Relaxed surfaces of MoN (P63mc)

Miller indices refer to the conventional cell with roughly a = 5.7 Å, c = 5.6 Å. A slab's termination, or an adsorbate's site, needn't be the most stable one. Unless it was free, the lattice is the bulk crystal's, which may come from another functional.

A (10-10) slab (16 Mo and 16 N atoms), relaxed in RPBE with the first 12 atoms held:
32
Lattice="5.6855 0 0 0 5.7756 0 0 0 23.7512" pbc="T T F"
Mo 4.281 0 10.503
Mo 1.493 2.888 10.627
Mo 4.335 2.888 10.627
Mo 1.438 0 10.75
N 5.677 1.446 11.459
N 5.677 4.33 11.459
N 2.986 0 12.294
N 2.834 2.888 12.292
Mo 1.438 1.337 13.066
Mo 1.438 4.439 13.066
Mo 4.281 1.551 13.19
Mo 4.281 4.225 13.19
N 2.843 0 7.492
N 2.862 2.888 7.486
Mo 4.209 1.381 8.285
Mo 1.518 1.537 8.281
Mo 1.518 4.239 8.281
Mo 4.209 4.394 8.285
N 0.053 0 8.765
N 5.659 2.888 8.796
N 2.862 1.443 9.863
N 2.862 4.332 9.863
N 5.667 0 13.875
N 0.103 2.888 13.891
N 2.897 1.442 15.008
N 2.897 4.333 15.008
Mo 1.398 0 15.449
Mo 4.402 0 15.469
Mo 1.369 2.888 15.484
Mo 4.38 2.888 15.47
N 0.065 1.442 16.259
N 0.065 4.334 16.259

A (10-10) slab (16 Mo and 16 N atoms), relaxed in RPBE with the first 16 atoms held:
32
Lattice="5.6855 0 0 0 5.7756 0 0 0 23.7512" pbc="T T F"
N 2.843 0 6.242
N 2.862 2.888 6.236
Mo 4.209 1.381 7.035
Mo 1.518 1.537 7.031
Mo 1.518 4.239 7.031
Mo 4.209 4.394 7.035
N 0.053 0 7.515
N 5.659 2.888 7.546
N 2.862 1.443 8.613
N 2.862 4.332 8.613
Mo 4.281 0 9.253
Mo 1.493 2.888 9.377
Mo 4.335 2.888 9.377
Mo 1.438 0 9.5
N 5.677 1.446 10.209
N 5.677 4.33 10.209
N 2.919 0 11.062
N 2.852 2.888 11.064
Mo 1.462 1.433 11.939
Mo 1.462 4.343 11.939
Mo 4.268 1.457 11.954
Mo 4.268 4.319 11.954
N 0.006 0 12.651
N 0.04 2.888 12.657
N 2.862 1.444 13.795
N 2.862 4.332 13.795
Mo 1.362 0 14.24
Mo 4.369 0 14.245
Mo 4.357 2.888 14.229
Mo 1.349 2.888 14.262
N 0.022 1.443 15.035
N 0.022 4.333 15.035

A (10-10) slab (16 Mo and 16 N atoms), relaxed in RPBE with the first 16 atoms held:
32
Lattice="5.6855 0 0 0 5.7756 0 0 0 23.7512" pbc="T T F"
N 0.065 1.442 6.243
N 0.065 4.334 6.243
Mo 4.402 0 7.032
Mo 1.369 2.888 7.017
Mo 4.38 2.888 7.031
Mo 1.398 0 7.053
N 2.897 1.442 7.493
N 2.897 4.333 7.493
N 5.667 0 8.626
N 0.103 2.888 8.61
Mo 4.281 1.551 9.312
Mo 4.281 4.225 9.312
Mo 1.438 1.337 9.435
Mo 1.438 4.439 9.435
N 2.986 0 10.207
N 2.834 2.888 10.209
N 0.019 1.447 11.061
N 0.019 4.328 11.061
Mo 1.441 0 11.931
Mo 1.436 2.888 11.937
Mo 4.312 2.888 11.941
Mo 4.324 0 11.953
N 2.879 1.443 12.654
N 2.879 4.333 12.654
N 0.072 0 13.782
N 0.01 2.888 13.774
Mo 4.227 1.397 14.231
Mo 1.547 1.497 14.247
Mo 1.547 4.279 14.247
Mo 4.227 4.378 14.231
N 2.872 0 15.032
N 2.891 2.888 15.035

A (10-10) slab with H added as an adsorbate (1 H, 32 Mo and 32 N atoms), relaxed in RPBE with the first 32 atoms held:
65
Lattice="5.6855 5.7756 0 -5.6855 5.7756 0 0 0 23.7512" pbc="T T F"
N 0.065 1.442 6.243
N 0.065 4.334 6.243
N 0.065 7.218 6.243
N 0.065 10.109 6.243
Mo -1.306 2.888 7.031
Mo 1.369 2.888 7.017
Mo -1.284 5.776 7.032
Mo 4.402 5.776 7.032
Mo -1.306 8.663 7.031
Mo 1.369 8.663 7.017
Mo -4.288 5.776 7.053
Mo 1.398 5.776 7.053
N -2.788 4.333 7.493
N 2.897 4.333 7.493
N -2.788 7.218 7.493
N 2.897 7.218 7.493
N 0.103 2.888 8.61
N -0.019 5.776 8.626
N 5.667 5.776 8.626
N 0.103 8.663 8.61
Mo -1.405 1.551 9.312
Mo -1.405 4.225 9.312
Mo -1.405 7.327 9.312
Mo -1.405 10 9.312
Mo -4.247 4.439 9.435
Mo 1.438 4.439 9.435
Mo -4.247 7.112 9.435
Mo 1.438 7.112 9.435
N 2.834 2.888 10.209
N -2.7 5.776 10.207
N 2.986 5.776 10.207
N 2.834 8.663 10.209
N 0.007 1.449 11.058
N 0.023 4.33 11.059
N 0.023 7.22 11.06
N 0.008 10.1 11.058
Mo -1.369 2.894 11.937
Mo 1.448 2.882 11.928
Mo -4.234 5.775 11.923
Mo 1.454 5.776 11.926
Mo -1.369 8.657 11.938
Mo 1.449 8.666 11.929
Mo -1.358 5.775 11.969
Mo 4.331 5.773 11.967
N -2.81 4.348 12.676
N 2.88 4.323 12.658
N -2.811 7.203 12.676
N 2.881 7.226 12.658
N 0.018 2.893 13.648
N 0.018 8.657 13.649
N -5.612 5.775 13.834
N 0.051 5.776 13.873
Mo -1.428 4.281 14.232
Mo 4.233 4.34 14.236
Mo 4.234 7.209 14.235
Mo -1.43 7.27 14.232
Mo 1.51 1.573 14.256
Mo 1.541 4.284 14.262
Mo 1.542 7.265 14.262
Mo 1.512 9.977 14.255
N 2.885 5.775 15.021
N -2.791 2.893 15.067
N -2.826 5.776 15.127
N -2.792 8.657 15.067
H -2.816 5.775 16.151

A (10-10) slab with H added as an adsorbate (1 H, 32 Mo and 32 N atoms), relaxed in RPBE with the first 32 atoms held:
65
Lattice="5.6855 5.7756 0 -5.6855 5.7756 0 0 0 23.7512" pbc="T T F"
N -2.823 2.888 6.236
N -2.843 5.776 6.242
N 2.843 5.776 6.242
N -2.823 8.663 6.236
Mo -4.168 4.239 7.031
Mo 1.518 4.239 7.031
Mo -1.477 4.394 7.035
Mo 4.209 4.394 7.035
Mo -1.477 7.157 7.035
Mo 4.209 7.157 7.035
Mo -4.168 7.312 7.031
Mo 1.518 7.312 7.031
N -0.026 2.888 7.546
N -5.632 5.776 7.515
N 0.053 5.776 7.515
N -0.026 8.663 7.546
N -2.824 4.332 8.613
N 2.862 4.332 8.613
N -2.824 7.219 8.613
N 2.862 7.219 8.613
Mo -1.405 5.776 9.253
Mo 4.281 5.776 9.253
Mo -1.35 2.888 9.377
Mo 1.493 2.888 9.377
Mo -1.35 8.663 9.377
Mo 1.493 8.663 9.377
Mo -4.247 5.776 9.5
Mo 1.438 5.776 9.5
N -0.009 1.446 10.209
N -0.009 4.33 10.209
N -0.009 7.222 10.209
N -0.009 10.105 10.209
N -2.842 2.89 11.063
N -2.771 5.776 11.062
N 2.929 5.777 11.06
N -2.828 8.667 11.06
Mo -1.414 1.469 11.944
Mo -4.227 4.349 11.939
Mo 1.456 4.352 11.937
Mo -4.226 7.21 11.933
Mo -1.414 7.237 11.947
Mo 1.457 7.2 11.928
Mo -1.418 4.317 11.964
Mo -1.42 10.093 11.957
N 0.004 0.011 12.656
N 0.041 2.905 12.681
N 0.005 5.765 12.672
N 0.043 8.658 12.661
N -2.821 7.219 13.653
N 2.862 7.221 13.654
N -2.819 4.334 13.875
N 2.843 4.331 13.866
Mo -1.364 2.813 14.234
Mo 4.358 5.787 14.248
Mo -1.353 5.857 14.243
Mo 1.393 5.872 14.247
Mo -1.338 8.65 14.233
Mo 1.381 2.779 14.266
Mo -4.321 5.799 14.253
Mo 1.353 8.642 14.274
N 0.022 10.11 15.022
N 0.01 1.449 15.07
N 0.024 4.332 15.127
N 0.012 7.213 15.068
H 0.014 4.334 16.152

A (10-10) slab with H added as an adsorbate (1 H, 32 Mo and 32 N atoms), relaxed in RPBE with the first 32 atoms held:
65
Lattice="5.6855 5.7756 0 -5.6855 5.7756 0 0 0 23.7512" pbc="T T F"
N 0.065 1.442 6.243
N 0.065 4.334 6.243
N 0.065 7.218 6.243
N 0.065 10.109 6.243
Mo -1.306 2.888 7.031
Mo 1.369 2.888 7.017
Mo -1.284 5.776 7.032
Mo 4.402 5.776 7.032
Mo -1.306 8.663 7.031
Mo 1.369 8.663 7.017
Mo -4.288 5.776 7.053
Mo 1.398 5.776 7.053
N -2.788 4.333 7.493
N 2.897 4.333 7.493
N -2.788 7.218 7.493
N 2.897 7.218 7.493
N 0.103 2.888 8.61
N -0.019 5.776 8.626
N 5.667 5.776 8.626
N 0.103 8.663 8.61
Mo -1.405 1.551 9.312
Mo -1.405 4.225 9.312
Mo -1.405 7.327 9.312
Mo -1.405 10 9.312
Mo -4.247 4.439 9.435
Mo 1.438 4.439 9.435
Mo -4.247 7.112 9.435
Mo 1.438 7.112 9.435
N 2.834 2.888 10.209
N -2.7 5.776 10.207
N 2.986 5.776 10.207
N 2.834 8.663 10.209
N 0.017 1.449 11.063
N 0.02 4.334 11.064
N 0.015 7.223 11.058
N 0.018 10.098 11.064
Mo -1.365 2.882 11.949
Mo 1.439 2.878 11.944
Mo -4.249 5.786 11.934
Mo 1.441 5.794 11.935
Mo 1.442 8.646 11.948
Mo -1.371 8.652 11.947
Mo -1.368 5.787 11.964
Mo 4.325 5.78 11.961
N 2.879 4.335 12.648
N -2.808 4.332 12.654
N -2.823 7.217 12.656
N 2.898 7.219 12.656
N 0.071 5.735 13.672
N 0.014 8.703 13.668
N 0.016 2.872 13.816
N -5.621 5.789 13.82
Mo -4.135 4.28 14.246
Mo 1.554 4.284 14.244
Mo -1.459 4.374 14.229
Mo 4.221 4.374 14.228
Mo 4.184 7.185 14.241
Mo -1.382 7.186 14.277
Mo -4.101 7.254 14.253
Mo 1.465 7.253 14.289
N -2.811 2.889 15.031
N -2.798 5.776 15.028
N 2.859 5.772 15.032
N -2.782 8.66 15.029
H 0.041 7.22 15.632

A (10-10) slab (32 Mo and 32 N atoms), relaxed in RPBE with the first 32 atoms held:
64
Lattice="5.6855 5.7756 0 -5.6855 5.7756 0 0 0 23.7512" pbc="T T F"
N 0.065 1.442 6.243
N 0.065 4.334 6.243
N 0.065 7.218 6.243
N 0.065 10.109 6.243
Mo -1.306 2.888 7.031
Mo 1.369 2.888 7.017
Mo -1.284 5.776 7.032
Mo 4.402 5.776 7.032
Mo -1.306 8.663 7.031
Mo 1.369 8.663 7.017
Mo -4.288 5.776 7.053
Mo 1.398 5.776 7.053
N -2.788 4.333 7.493
N 2.897 4.333 7.493
N -2.788 7.218 7.493
N 2.897 7.218 7.493
N 0.103 2.888 8.61
N -0.019 5.776 8.626
N 5.667 5.776 8.626
N 0.103 8.663 8.61
Mo -1.405 1.551 9.312
Mo -1.405 4.225 9.312
Mo -1.405 7.327 9.312
Mo -1.405 10 9.312
Mo -4.247 4.439 9.435
Mo 1.438 4.439 9.435
Mo -4.247 7.112 9.435
Mo 1.438 7.112 9.435
N 2.834 2.888 10.209
N -2.7 5.776 10.207
N 2.986 5.776 10.207
N 2.834 8.663 10.209
N 0.018 1.448 11.061
N 0.018 4.328 11.061
N 0.018 7.224 11.061
N 0.018 10.103 11.061
Mo -1.37 2.888 11.942
Mo 1.439 2.888 11.935
Mo -4.243 5.775 11.93
Mo 1.442 5.775 11.93
Mo -1.37 8.663 11.942
Mo 1.439 8.664 11.935
Mo -1.361 5.776 11.951
Mo 4.325 5.776 11.951
N -2.806 4.334 12.657
N 2.88 4.333 12.657
N -2.806 7.218 12.657
N 2.88 7.218 12.657
N 0.007 2.887 13.78
N -5.609 5.775 13.782
N 0.077 5.776 13.782
N 0.007 8.664 13.781
Mo -4.137 4.275 14.247
Mo 1.548 4.275 14.247
Mo -1.457 4.383 14.231
Mo 4.228 4.383 14.231
Mo -1.457 7.168 14.231
Mo 4.228 7.169 14.231
Mo -4.138 7.276 14.247
Mo 1.548 7.276 14.248
N -2.789 2.888 15.035
N -2.815 5.776 15.032
N 2.87 5.776 15.032
N -2.789 8.663 15.035

A (10-10) slab with N added as an adsorbate (32 Mo and 33 N atoms), relaxed in RPBE with the first 32 atoms held:
65
Lattice="5.6855 5.7756 0 -5.6855 5.7756 0 0 0 23.7512" pbc="T T F"
N -2.823 2.888 6.236
N -2.843 5.776 6.242
N 2.843 5.776 6.242
N -2.823 8.663 6.236
Mo -4.168 4.239 7.031
Mo 1.518 4.239 7.031
Mo -1.477 4.394 7.035
Mo 4.209 4.394 7.035
Mo -1.477 7.157 7.035
Mo 4.209 7.157 7.035
Mo -4.168 7.312 7.031
Mo 1.518 7.312 7.031
N -0.026 2.888 7.546
N -5.632 5.776 7.515
N 0.053 5.776 7.515
N -0.026 8.663 7.546
N -2.824 4.332 8.613
N 2.862 4.332 8.613
N -2.824 7.219 8.613
N 2.862 7.219 8.613
Mo -1.405 5.776 9.253
Mo 4.281 5.776 9.253
Mo -1.35 2.888 9.377
Mo 1.493 2.888 9.377
Mo -1.35 8.663 9.377
Mo 1.493 8.663 9.377
Mo -4.247 5.776 9.5
Mo 1.438 5.776 9.5
N -0.009 1.446 10.209
N -0.009 4.33 10.209
N -0.009 7.222 10.209
N -0.009 10.105 10.209
N -2.841 2.887 11.045
N 2.838 2.887 11.071
N -2.739 5.79 11.063
N 2.947 5.76 11.064
Mo -4.238 4.386 11.863
Mo 1.459 4.36 11.941
Mo -4.222 7.186 11.944
Mo 1.451 7.165 11.861
Mo -1.428 1.507 11.98
Mo -1.432 4.268 11.981
Mo -1.408 7.261 11.959
Mo -1.41 10.066 11.962
N 0.066 2.887 12.667
N -0.005 5.779 12.663
N 5.679 5.772 12.664
N 0.078 8.662 12.653
N -2.862 4.348 13.624
N 2.814 7.208 13.625
N 2.888 4.318 13.806
N -2.813 7.236 13.801
Mo -4.326 5.777 14.24
Mo -1.315 5.802 14.247
Mo 1.359 5.752 14.236
Mo 4.37 5.786 14.249
Mo -1.223 8.653 14.227
Mo 1.344 2.901 14.252
Mo -1.373 2.876 14.353
Mo 1.577 8.678 14.802
N 0.037 1.449 15.034
N 0.026 4.33 15.03
N 0.061 7.213 15.066
N 0.044 10.115 15.068
N 2.827 8.663 16.005

A (10-10) slab with N added as an adsorbate (32 Mo and 33 N atoms), relaxed in RPBE with the first 32 atoms held:
65
Lattice="5.6855 5.7756 0 -5.6855 5.7756 0 0 0 23.7512" pbc="T T F"
N 0.065 1.442 6.243
N 0.065 4.334 6.243
N 0.065 7.218 6.243
N 0.065 10.109 6.243
Mo -1.306 2.888 7.031
Mo 1.369 2.888 7.017
Mo -1.284 5.776 7.032
Mo 4.402 5.776 7.032
Mo -1.306 8.663 7.031
Mo 1.369 8.663 7.017
Mo -4.288 5.776 7.053
Mo 1.398 5.776 7.053
N -2.788 4.333 7.493
N 2.897 4.333 7.493
N -2.788 7.218 7.493
N 2.897 7.218 7.493
N 0.103 2.888 8.61
N -0.019 5.776 8.626
N 5.667 5.776 8.626
N 0.103 8.663 8.61
Mo -1.405 1.551 9.312
Mo -1.405 4.225 9.312
Mo -1.405 7.327 9.312
Mo -1.405 10 9.312
Mo -4.247 4.439 9.435
Mo 1.438 4.439 9.435
Mo -4.247 7.112 9.435
Mo 1.438 7.112 9.435
N 2.834 2.888 10.209
N -2.7 5.776 10.207
N 2.986 5.776 10.207
N 2.834 8.663 10.209
N 0.029 10.103 11.045
N -0.012 1.458 11.062
N 0.037 4.326 11.066
N -0.012 7.209 11.06
Mo 1.451 2.868 11.934
Mo -4.241 5.804 11.858
Mo 1.43 5.808 11.934
Mo 1.456 8.616 11.866
Mo -1.372 2.912 11.954
Mo -1.378 5.74 11.957
Mo 4.32 5.718 11.985
Mo -1.349 8.708 11.969
N -2.842 4.331 12.658
N 2.847 4.328 12.659
N -2.796 7.211 12.677
N 2.895 7.217 12.672
N -5.572 5.8 13.614
N 0.044 8.644 13.598
N -0.031 2.912 13.778
N 0.076 5.762 13.761
Mo 1.551 4.264 14.225
Mo -1.555 4.413 14.23
Mo -1.464 7.099 14.246
Mo 4.231 7.147 14.239
Mo -4.142 7.34 14.246
Mo 1.54 7.315 14.261
Mo 4.268 4.427 14.412
Mo 1.326 10.035 14.757
N 2.843 5.777 15.04
N -2.783 8.669 15.033
N -2.799 2.886 15.079
N -2.877 5.79 15.07
N 0.044 10.109 15.954

A (10-10) slab (32 Mo and 32 N atoms), relaxed in RPBE with the first 32 atoms held:
64
Lattice="5.6855 5.7756 0 -5.6855 5.7756 0 0 0 23.7512" pbc="T T F"
N -2.823 2.888 6.236
N -2.843 5.776 6.242
N 2.843 5.776 6.242
N -2.823 8.663 6.236
Mo -4.168 4.239 7.031
Mo 1.518 4.239 7.031
Mo -1.477 4.394 7.035
Mo 4.209 4.394 7.035
Mo -1.477 7.157 7.035
Mo 4.209 7.157 7.035
Mo -4.168 7.312 7.031
Mo 1.518 7.312 7.031
N -0.026 2.888 7.546
N -5.632 5.776 7.515
N 0.053 5.776 7.515
N -0.026 8.663 7.546
N -2.824 4.332 8.613
N 2.862 4.332 8.613
N -2.824 7.219 8.613
N 2.862 7.219 8.613
Mo -1.405 5.776 9.253
Mo 4.281 5.776 9.253
Mo -1.35 2.888 9.377
Mo 1.493 2.888 9.377
Mo -1.35 8.663 9.377
Mo 1.493 8.663 9.377
Mo -4.247 5.776 9.5
Mo 1.438 5.776 9.5
N -0.009 1.446 10.209
N -0.009 4.33 10.209
N -0.009 7.222 10.209
N -0.009 10.105 10.209
N -2.834 2.887 11.064
N -2.768 5.775 11.064
N 2.918 5.775 11.064
N -2.834 8.662 11.065
Mo -4.227 4.342 11.938
Mo 1.459 4.342 11.937
Mo -4.226 7.207 11.938
Mo 1.46 7.207 11.938
Mo -1.42 1.456 11.953
Mo -1.42 4.318 11.953
Mo -1.42 7.232 11.954
Mo -1.42 10.093 11.953
N 0.037 2.887 12.658
N -5.681 5.774 12.652
N 0.005 5.774 12.652
N 0.039 8.662 12.658
N -2.825 4.332 13.796
N 2.86 4.331 13.794
N -2.828 7.219 13.801
N 2.857 7.219 13.804
Mo -1.333 2.886 14.226
Mo -4.329 5.772 14.241
Mo -1.32 5.777 14.244
Mo 1.357 5.772 14.241
Mo 4.365 5.777 14.244
Mo -1.332 8.661 14.226
Mo 1.344 2.891 14.265
Mo 1.345 8.667 14.264
N 0.019 1.442 15.034
N 0.017 4.332 15.034
N 0.019 7.218 15.033
N 0.017 10.107 15.033
